Relaxed structures: P-3m1 La2O3(0001) on C2/m MnPS3(001)

7 cells of La2O3(0001) on 3 of MnPS3(001), with [1-540] along [010]; the film is strained by +0.5% and +0.5% in the plane and −0.5% along its normal. The learned potential PET-MAD placed the film on the substrate, for up to three pairs of terminations. DFT then relaxed up to 6 Å on each side of the interface, with the rest of the substrate held and the rest of the film rigid, and the same atoms of each slab alone.

The interface (42 La, 18 Mn, 63 O, 18 P and 54 S atoms), relaxed in r2SCAN+rVV10:
195
Lattice="0 10.4383 0 -9.0411 5.2192 0 0 0 50.4" pbc="T T F"
S -2.995 3.523 7.522
S -5.934 5.219 7.53
S -9.023 6.915 7.522
S -2.995 6.915 7.522
S -6.009 8.742 7.522
S -8.947 10.438 7.53
S -2.92 10.438 7.53
S -6.009 12.134 7.522
S -9.023 13.962 7.522
P -3.972 5.219 8.042
P -6.986 10.438 8.042
P -0.959 10.438 8.042
Mn -0.961 3.475 9.14
Mn -6.989 6.963 9.14
Mn -0.961 6.963 9.14
Mn -3.975 8.694 9.14
Mn -3.975 12.182 9.14
Mn -6.989 13.913 9.14
P -3.978 5.219 10.237
P -6.992 10.438 10.237
P -0.964 10.438 10.237
S -8.044 5.219 10.749
S -2.017 5.219 10.749
S -5.03 10.438 10.749
S -1.941 1.696 10.757
S -4.955 3.523 10.757
S -4.955 6.915 10.757
S -7.968 8.742 10.757
S -1.941 8.742 10.757
S -7.968 12.134 10.757
S -1.008 3.523 14.019
S -3.946 5.219 14.027
S -7.035 6.915 14.019
S -1.008 6.915 14.019
S -4.022 8.742 14.019
S -6.96 10.438 14.027
S -0.932 10.438 14.027
S -4.022 12.134 14.019
S -7.035 13.962 14.019
P -8.012 5.219 14.539
P -1.985 5.219 14.539
P -4.998 10.438 14.539
Mn -1.988 1.744 15.636
Mn -5.001 3.475 15.636
Mn -5.001 6.963 15.636
Mn -8.015 8.694 15.636
Mn -1.988 8.694 15.636
Mn -8.015 12.182 15.636
P -8.018 5.219 16.734
P -1.99 5.219 16.734
P -5.004 10.438 16.734
S -6.057 5.219 17.245
S -0.029 5.219 17.245
S -3.043 10.438 17.245
S -2.967 3.523 17.253
S -8.995 6.915 17.253
S -2.967 6.915 17.253
S -5.981 8.742 17.253
S -5.981 12.134 17.253
S -8.995 13.962 17.253
S -2.049 1.701 20.505
S -5.039 3.527 20.52
S -7.987 5.215 20.492
S -1.953 5.211 20.52
S -5.036 6.922 20.476
S -8.061 8.73 20.483
S -2.035 8.738 20.474
S -4.99 10.45 20.497
S -8.052 12.134 20.498
P -6.023 5.235 21.015
P -9.024 10.43 21.024
P -3.024 10.43 21.005
Mn -0.022 1.734 22.095
Mn -3.016 3.482 22.146
Mn -2.997 6.95 22.101
Mn -6.027 8.695 22.088
Mn -6.023 12.202 22.127
Mn -9.039 13.91 22.09
P -6.039 5.253 23.212
P -9.016 10.436 23.224
P -3.019 10.409 23.201
S -0.984 3.527 23.745
S -4.078 5.242 23.749
S -0.949 6.914 23.736
S -7.053 6.954 23.691
S -3.992 8.691 23.694
S -1.06 10.404 23.708
S -7.04 10.45 23.722
S -7.006 13.998 23.748
S -3.975 12.115 23.759
O -3.235 3.423 26.604
O -5.806 6.384 26.604
O -8.405 9.388 26.592
O -4.52 10.149 26.605
O -0.634 0.45 26.739
O -1.961 7.165 26.672
O -7.126 13.089 26.701
La -5.375 4.165 27.217
La -1.517 4.899 27.204
La -7.944 7.161 27.205
La -4.102 7.908 27.193
La -0.229 8.632 27.25
La -6.681 10.857 27.199
La -2.823 11.646 27.226
O -1.097 2.742 28.707
O -7.498 4.915 28.725
O -3.681 5.627 28.706
O -6.253 8.635 28.661
O -2.404 9.381 28.719
O -8.857 11.598 28.712
O -4.909 12.37 28.699
La -0.647 0.443 30.154
La -3.23 3.426 30.17
La -5.821 6.391 30.163
La -1.952 7.147 30.159
La -8.414 9.397 30.164
La -4.514 10.13 30.164
La -7.104 13.115 30.158
O -5.389 4.16 30.827
O -1.516 4.922 30.835
O -7.975 7.153 30.808
O -4.103 7.891 30.816
O -0.219 8.644 30.797
O -6.673 10.879 30.805
O -2.792 11.62 30.817
O -0.651 0.44 32.596
O -3.235 3.422 32.596
O -5.818 6.404 32.596
O -1.943 7.15 32.596
O -8.401 9.387 32.596
O -4.526 10.132 32.596
O -7.109 13.115 32.596
La -5.387 4.168 33.246
La -1.513 4.913 33.246
La -7.971 7.15 33.246
La -4.096 7.896 33.246
La -0.221 8.641 33.246
La -6.679 10.878 33.246
La -2.804 11.624 33.246
O -1.082 2.676 34.729
O -7.54 4.913 34.729
O -3.666 5.659 34.729
O -6.249 8.641 34.729
O -2.374 9.387 34.729
O -8.832 11.623 34.729
O -4.957 12.369 34.729
La -0.652 0.44 36.211
La -3.235 3.422 36.211
La -5.818 6.405 36.211
La -1.943 7.15 36.211
La -8.401 9.387 36.211
La -4.526 10.133 36.211
La -7.109 13.115 36.211
O -5.388 4.168 36.861
O -1.513 4.914 36.861
O -7.971 7.15 36.861
O -4.096 7.896 36.861
O -0.221 8.642 36.861
O -6.679 10.878 36.861
O -2.804 11.624 36.861
O -0.654 0.44 38.626
O -3.237 3.423 38.626
O -5.82 6.405 38.626
O -1.946 7.151 38.626
O -8.403 9.387 38.626
O -4.529 10.133 38.626
O -7.112 13.115 38.626
La -5.385 4.165 39.291
La -1.51 4.911 39.291
La -7.968 7.147 39.291
La -4.093 7.893 39.291
La -0.219 8.639 39.291
La -6.677 10.875 39.291
La -2.802 11.621 39.291
O -1.086 2.683 40.773
O -7.544 4.919 40.773
O -3.67 5.665 40.773
O -6.253 8.647 40.773
O -2.378 9.393 40.773
O -8.836 11.63 40.773
O -4.961 12.375 40.773
La -0.649 0.433 42.297
La -3.232 3.415 42.297
La -5.815 6.397 42.297
La -1.94 7.143 42.297
La -8.398 9.38 42.297
La -4.524 10.125 42.297
La -7.107 13.108 42.297
O -5.387 4.164 42.912
O -1.512 4.909 42.912
O -7.97 7.146 42.912
O -4.095 7.892 42.912
O -0.221 8.637 42.912
O -6.679 10.874 42.912
O -2.804 11.62 42.912

The strained slab of P-3m1 La2O3(0001) alone (42 La and 63 O atoms), relaxed in r2SCAN+rVV10:
105
Lattice="0 10.4383 0 -9.0411 5.2192 0 0 0 30.24" pbc="T T F"
O -0.651 0.439 6.986
O -3.234 3.421 6.986
O -5.817 6.403 6.986
O -1.943 7.149 6.986
O -8.4 9.386 6.986
O -4.526 10.131 6.986
O -7.109 13.114 6.986
La -5.387 4.167 7.581
La -1.512 4.913 7.581
La -7.97 7.15 7.581
La -4.095 7.895 7.581
La -0.221 8.641 7.581
La -6.678 10.878 7.581
La -2.804 11.623 7.581
O -1.081 2.675 9.079
O -7.539 4.911 9.079
O -3.665 5.657 9.079
O -6.248 8.639 9.079
O -2.373 9.385 9.079
O -8.831 11.622 9.079
O -4.956 12.367 9.079
La -0.652 0.438 10.552
La -3.235 3.42 10.552
La -5.818 6.403 10.552
La -1.944 7.148 10.552
La -8.402 9.385 10.552
La -4.527 10.131 10.552
La -7.11 13.113 10.552
O -5.387 4.166 11.204
O -1.513 4.911 11.204
O -7.971 7.148 11.204
O -4.096 7.894 11.204
O -0.221 8.639 11.204
O -6.679 10.876 11.204
O -2.804 11.622 11.204
O -0.652 0.438 12.988
O -3.235 3.42 12.988
O -5.818 6.402 12.988
O -1.943 7.148 12.988
O -8.401 9.385 12.988
O -4.527 10.13 12.988
O -7.11 13.113 12.988
La -5.388 4.166 13.638
La -1.513 4.911 13.638
La -7.971 7.148 13.638
La -4.096 7.894 13.638
La -0.221 8.64 13.638
La -6.679 10.876 13.638
La -2.805 11.622 13.638
O -1.083 2.675 15.12
O -7.541 4.911 15.12
O -3.666 5.657 15.12
O -6.249 8.639 15.12
O -2.374 9.385 15.12
O -8.832 11.622 15.12
O -4.957 12.367 15.12
La -0.652 0.438 16.602
La -3.235 3.421 16.602
La -5.818 6.403 16.602
La -1.944 7.149 16.602
La -8.402 9.385 16.602
La -4.527 10.131 16.602
La -7.11 13.113 16.602
O -5.388 4.166 17.253
O -1.513 4.912 17.253
O -7.971 7.149 17.253
O -4.096 7.894 17.253
O -0.222 8.64 17.253
O -6.68 10.877 17.253
O -2.805 11.622 17.253
O -0.654 0.438 19.018
O -3.238 3.421 19.018
O -5.821 6.403 19.018
O -1.946 7.149 19.018
O -8.404 9.386 19.018
O -4.529 10.131 19.018
O -7.112 13.114 19.018
La -5.385 4.163 19.683
La -1.511 4.909 19.683
La -7.969 7.146 19.683
La -4.094 7.891 19.683
La -0.219 8.637 19.683
La -6.677 10.874 19.683
La -2.802 11.619 19.683
O -1.087 2.681 21.164
O -7.545 4.918 21.164
O -3.67 5.663 21.164
O -6.253 8.646 21.164
O -2.378 9.391 21.164
O -8.836 11.628 21.164
O -4.962 12.373 21.164
La -0.649 0.431 22.689
La -3.232 3.413 22.689
La -5.816 6.396 22.689
La -1.941 7.141 22.689
La -8.399 9.378 22.689
La -4.524 10.124 22.689
La -7.107 13.106 22.689
O -5.387 4.162 23.303
O -1.513 4.907 23.303
O -7.971 7.144 23.303
O -4.096 7.89 23.303
O -0.221 8.635 23.303
O -6.679 10.872 23.303
O -2.804 11.618 23.303
